Relaxed structures: P63/mmc Ru2B3(10-10) on I-42d ZnGeAs2(101)

2 cells of Ru2B3(10-10) on 2 of ZnGeAs2(101), with [1-210] along [010]; the film is strained by −1.9% and −2.7% in the plane and +1.5% along its normal. The learned potential PET-MAD placed the film on the substrate, for up to three pairs of terminations. DFT then relaxed up to 6 Å on each side of the interface, with the rest of the substrate held and the rest of the film rigid, and the same atoms of each slab alone.

The interface (40 As, 60 B, 20 Ge, 40 Ru and 20 Zn atoms), relaxed in r2SCAN+rVV10:
180
Lattice="5.655 0 0 0 12.5163 0 0 0 50.4" pbc="T T F"
As 1.782 1.786 6.521
Zn 0.071 0.336 7.04
Zn 0.446 3.406 7.754
As 1.589 5.557 7.892
As 4.087 11.476 7.974
Ge 2.813 0.984 8.582
As 1.469 9.245 8.995
Ge 0.316 7.192 9.091
As 4.262 2.873 9.248
Ge 2.863 4.764 9.832
Ge 5.632 11.012 9.844
As 1.411 0.385 10.512
As 4.172 6.7 10.562
Zn 0.024 2.284 11.138
Zn 2.749 8.642 11.062
As 1.432 4.184 11.748
As 4.24 10.441 11.765
Zn 0 6.064 12.387
Zn 2.828 12.322 12.387
As 4.241 1.691 13.021
As 1.414 7.95 13.021
Ge 2.828 3.574 13.649
Ge 0 9.832 13.649
As 4.238 5.458 14.279
As 1.41 11.716 14.279
Ge 0 1.083 14.91
Ge 2.828 7.342 14.91
As 1.414 2.966 15.537
As 4.241 9.224 15.537
Zn 0 4.851 16.171
Zn 2.828 11.109 16.171
As 4.245 0.477 16.802
As 1.417 6.735 16.802
Zn 2.828 2.361 17.432
Zn 0 8.619 17.432
As 4.241 4.247 18.066
As 1.414 10.505 18.066
Ge 2.828 6.129 18.693
Ge 0 12.387 18.693
As 1.41 1.754 19.324
As 4.238 8.013 19.324
Ge 0 3.638 19.955
Ge 2.828 9.897 19.955
As 1.414 5.521 20.582
As 4.241 11.779 20.582
Zn 2.828 1.148 21.216
Zn 0 7.406 21.216
As 4.245 3.032 21.847
As 1.417 9.29 21.847
Zn 2.828 4.916 22.477
Zn 0 11.174 22.477
As 1.414 0.543 23.111
As 4.241 6.801 23.111
Ge 0 2.426 23.738
Ge 2.828 8.684 23.738
As 1.41 4.309 24.369
As 4.238 10.568 24.369
Ge 0 6.194 25
Ge 2.828 12.452 25
As 4.241 1.818 25.627
As 1.414 8.076 25.627
Zn 0.082 10.04 26.177
Zn 2.777 3.642 26.3
As 4.274 5.478 26.901
As 1.409 11.901 26.938
Zn 2.967 7.436 27.339
Zn 0.011 1.317 27.61
As 4.247 9.377 27.931
As 1.578 3.088 28.403
Ge 0.066 4.906 28.824
Ge 2.866 11.193 28.792
As 1.447 6.878 29.13
As 4.014 0.706 29.432
Ge 0.044 8.764 29.742
Ge 2.469 2.255 30.645
As 1.201 10.69 30.565
Zn 2.559 6.282 31.101
Zn 5.43 0.068 31.199
As 5.2 4.253 31.276
As 3.925 8.88 31.396
B 1.205 10.307 32.654
Ru 1.042 2.556 32.753
Ru 3.871 2.609 32.836
B 3.847 10.348 32.814
B 3.882 0.446 32.929
B 3.855 7.514 32.899
B 1.097 0.443 32.957
Ru 1.028 5.396 32.959
Ru 3.883 5.382 32.987
B 1.064 7.521 33.018
B 2.487 1.244 33.69
B 5.295 1.285 33.718
B 2.44 3.98 33.718
Ru 5.3 8.91 33.666
Ru 5.326 11.65 33.709
B 5.311 3.941 33.763
B 2.476 6.775 33.769
B 5.27 6.765 33.761
Ru 2.448 8.914 33.822
Ru 2.496 11.629 33.797
B 2.475 0.496 35.446
B 5.302 0.484 35.418
Ru 2.469 2.627 35.434
B 5.295 7.54 35.417
B 5.304 10.251 35.413
Ru 5.304 2.627 35.453
Ru 2.465 5.381 35.47
Ru 5.297 5.376 35.485
B 2.466 7.524 35.466
B 2.473 10.26 35.493
B 1.059 1.263 36.312
B 3.888 1.266 36.311
B 1.061 3.998 36.323
B 3.876 3.997 36.318
B 1.048 6.748 36.326
B 3.888 6.749 36.323
Ru 1.049 8.891 36.327
Ru 3.887 8.891 36.331
Ru 1.054 11.637 36.322
Ru 3.892 11.637 36.321
B 1.056 0.494 38
B 3.884 0.494 38
Ru 1.057 2.625 38.014
Ru 3.885 2.625 38.014
Ru 1.056 5.382 38.014
Ru 3.883 5.382 38.014
B 1.056 7.513 38.003
B 3.884 7.513 38.003
B 1.056 10.261 38.007
B 3.884 10.261 38.007
B 2.47 1.255 38.876
B 5.298 1.255 38.876
B 2.47 4.003 38.872
B 5.298 4.003 38.872
B 2.47 6.753 38.878
B 5.297 6.753 38.878
Ru 2.47 8.884 38.867
Ru 5.298 8.884 38.867
Ru 2.47 11.64 38.863
Ru 5.298 11.64 38.863
Ru 2.471 2.629 40.542
Ru 5.298 2.629 40.542
Ru 2.47 5.375 40.542
Ru 5.298 5.375 40.542
B 2.469 0.492 40.561
B 5.297 0.492 40.561
B 2.471 7.515 40.562
B 5.298 7.515 40.562
B 2.47 10.263 40.559
B 5.297 10.263 40.559
B 1.056 1.265 41.433
B 3.883 1.265 41.433
B 1.057 4.002 41.385
B 3.885 4.002 41.385
B 1.057 6.744 41.434
B 3.884 6.744 41.434
Ru 1.056 8.887 41.42
Ru 3.884 8.887 41.42
Ru 1.055 11.636 41.418
Ru 3.883 11.636 41.418
Ru 1.059 2.653 43.111
Ru 3.886 2.653 43.111
Ru 1.058 5.353 43.11
Ru 3.885 5.353 43.11
B 1.058 0.538 43.167
B 3.885 0.538 43.167
B 1.06 7.469 43.167
B 3.887 7.469 43.167
B 1.059 10.261 43.256
B 3.887 10.261 43.256
Ru 2.471 11.684 43.85
Ru 5.298 11.684 43.85
B 2.471 1.275 43.887
B 5.299 1.275 43.887
B 2.473 4.004 43.885
B 5.301 4.004 43.885
B 2.472 6.731 43.885
B 5.3 6.731 43.885
Ru 2.472 8.84 43.85
Ru 5.299 8.84 43.85

The slab of I-42d ZnGeAs2(101) alone (40 As, 20 Ge and 20 Zn atoms), relaxed in r2SCAN+rVV10:
80
Lattice="5.655 0 0 0 12.5163 0 0 0 40.32" pbc="T T F"
As 1.782 1.786 7.362
Zn 0.071 0.336 7.882
Zn 0.446 3.406 8.595
As 1.589 5.557 8.733
As 4.087 11.476 8.815
Ge 2.813 0.984 9.423
As 1.469 9.245 9.836
Ge 0.316 7.192 9.932
As 4.262 2.873 10.089
Ge 2.863 4.764 10.673
Ge 5.632 11.012 10.685
As 1.411 0.385 11.353
As 4.172 6.7 11.403
Zn 2.749 8.642 11.903
Zn 0.024 2.284 11.979
As 1.432 4.184 12.589
As 4.24 10.441 12.606
Zn 0 6.064 13.228
Zn 2.828 12.322 13.228
As 4.241 1.691 13.862
As 1.414 7.95 13.862
Ge 2.828 3.574 14.49
Ge 0 9.832 14.49
As 4.238 5.458 15.12
As 1.41 11.716 15.12
Ge 0 1.083 15.751
Ge 2.828 7.342 15.751
As 1.414 2.966 16.378
As 4.241 9.224 16.378
Zn 0 4.851 17.012
Zn 2.828 11.109 17.012
As 4.245 0.477 17.643
As 1.417 6.735 17.643
Zn 2.828 2.361 18.273
Zn 0 8.619 18.273
As 4.241 4.247 18.907
As 1.414 10.505 18.907
Ge 2.828 6.129 19.535
Ge 0 12.387 19.535
As 1.41 1.754 20.165
As 4.238 8.013 20.165
Ge 0 3.638 20.796
Ge 2.828 9.897 20.796
As 1.414 5.521 21.423
As 4.241 11.779 21.423
Zn 2.828 1.148 22.057
Zn 0 7.406 22.057
As 4.245 3.032 22.688
As 1.417 9.29 22.688
Zn 2.828 4.916 23.318
Zn 0 11.174 23.318
As 1.414 0.543 23.952
As 4.241 6.801 23.952
Ge 0 2.426 24.579
Ge 2.828 8.684 24.579
As 1.41 4.309 25.21
As 4.238 10.568 25.21
Ge 0 6.194 25.841
Ge 2.828 12.452 25.841
As 4.241 1.818 26.468
As 1.414 8.076 26.468
Zn 2.857 3.719 27.068
Zn 0 9.964 27.105
As 4.265 5.594 27.743
As 1.413 11.847 27.733
Zn 2.845 7.489 28.345
Zn 5.577 1.141 28.432
As 1.351 3.083 28.915
As 4.239 9.373 28.982
Ge 0.044 5.017 29.636
Ge 2.811 11.259 29.639
As 1.439 6.9 30.244
Ge 3.155 2.595 30.367
As 4.282 0.528 30.495
Ge 5.643 8.777 30.903
As 1.255 10.805 31.501
As 4.433 4.225 31.577
Zn 3.288 6.377 31.72
Zn 2.904 9.446 32.458
As 4.62 7.992 32.972

The strained slab of P63/mmc Ru2B3(10-10) alone (60 B and 40 Ru atoms), relaxed in r2SCAN+rVV10:
100
Lattice="5.655 0 0 0 12.5163 0 0 0 24" pbc="T T F"
B 1.073 0.488 6.53
B 3.9 0.488 6.53
B 1.073 7.517 6.531
B 3.9 7.517 6.531
Ru 1.073 2.589 6.581
Ru 3.9 2.589 6.581
Ru 1.073 5.417 6.581
Ru 3.9 5.417 6.581
B 1.073 10.261 6.564
B 3.9 10.261 6.564
B 2.487 4.003 7.248
B 5.314 4.003 7.248
B 2.487 1.22 7.268
B 5.314 1.22 7.268
B 2.486 6.786 7.269
B 5.314 6.786 7.269
Ru 2.486 8.908 7.328
Ru 5.314 8.908 7.328
Ru 2.487 11.614 7.327
Ru 5.314 11.614 7.327
B 2.486 0.487 8.999
B 5.314 0.487 8.999
Ru 2.487 2.624 9.029
Ru 5.314 2.624 9.029
Ru 2.486 5.383 9.03
Ru 5.314 5.383 9.03
B 2.486 7.519 9
B 5.314 7.519 9
B 2.486 10.261 9.037
B 5.314 10.261 9.037
B 1.073 1.26 9.88
B 3.9 1.26 9.88
B 1.073 4.003 9.874
B 3.9 4.003 9.874
B 1.073 6.746 9.881
B 3.9 6.746 9.881
Ru 1.073 8.886 9.89
Ru 3.9 8.886 9.89
Ru 1.073 11.636 9.888
Ru 3.9 11.636 9.888
B 1.072 0.493 11.561
B 3.9 0.493 11.561
Ru 1.073 2.624 11.575
Ru 3.901 2.624 11.575
Ru 1.072 5.382 11.574
Ru 3.899 5.382 11.574
B 1.072 7.513 11.564
B 3.9 7.513 11.564
B 1.073 10.261 11.568
B 3.9 10.261 11.568
B 2.486 1.254 12.436
B 5.314 1.254 12.436
B 2.486 4.003 12.432
B 5.314 4.003 12.432
B 2.486 6.752 12.438
B 5.314 6.752 12.438
Ru 2.486 8.883 12.428
Ru 5.314 8.883 12.428
Ru 2.486 11.639 12.424
Ru 5.314 11.639 12.424
B 2.486 0.491 14.121
B 5.313 0.491 14.121
Ru 2.487 2.628 14.103
Ru 5.314 2.628 14.103
Ru 2.486 5.375 14.102
Ru 5.314 5.375 14.102
B 2.487 7.515 14.122
B 5.314 7.515 14.122
B 2.486 10.262 14.12
B 5.313 10.262 14.12
B 1.073 4.002 14.945
B 3.901 4.002 14.945
B 1.072 1.264 14.994
B 3.899 1.264 14.994
B 1.073 6.743 14.994
B 3.9 6.743 14.994
Ru 1.073 8.887 14.98
Ru 3.9 8.887 14.98
Ru 1.071 11.635 14.979
Ru 3.899 11.635 14.979
B 1.074 0.537 16.727
B 3.901 0.537 16.727
Ru 1.075 2.652 16.671
Ru 3.902 2.652 16.671
Ru 1.074 5.353 16.67
Ru 3.901 5.353 16.67
B 1.076 7.468 16.728
B 3.903 7.468 16.728
B 1.075 10.26 16.817
B 3.903 10.26 16.817
B 2.487 1.274 17.447
B 5.315 1.274 17.447
B 2.489 4.004 17.446
B 5.317 4.004 17.446
B 2.488 6.731 17.445
B 5.316 6.731 17.445
Ru 2.488 8.839 17.411
Ru 5.315 8.839 17.411
Ru 2.487 11.683 17.41
Ru 5.314 11.683 17.41
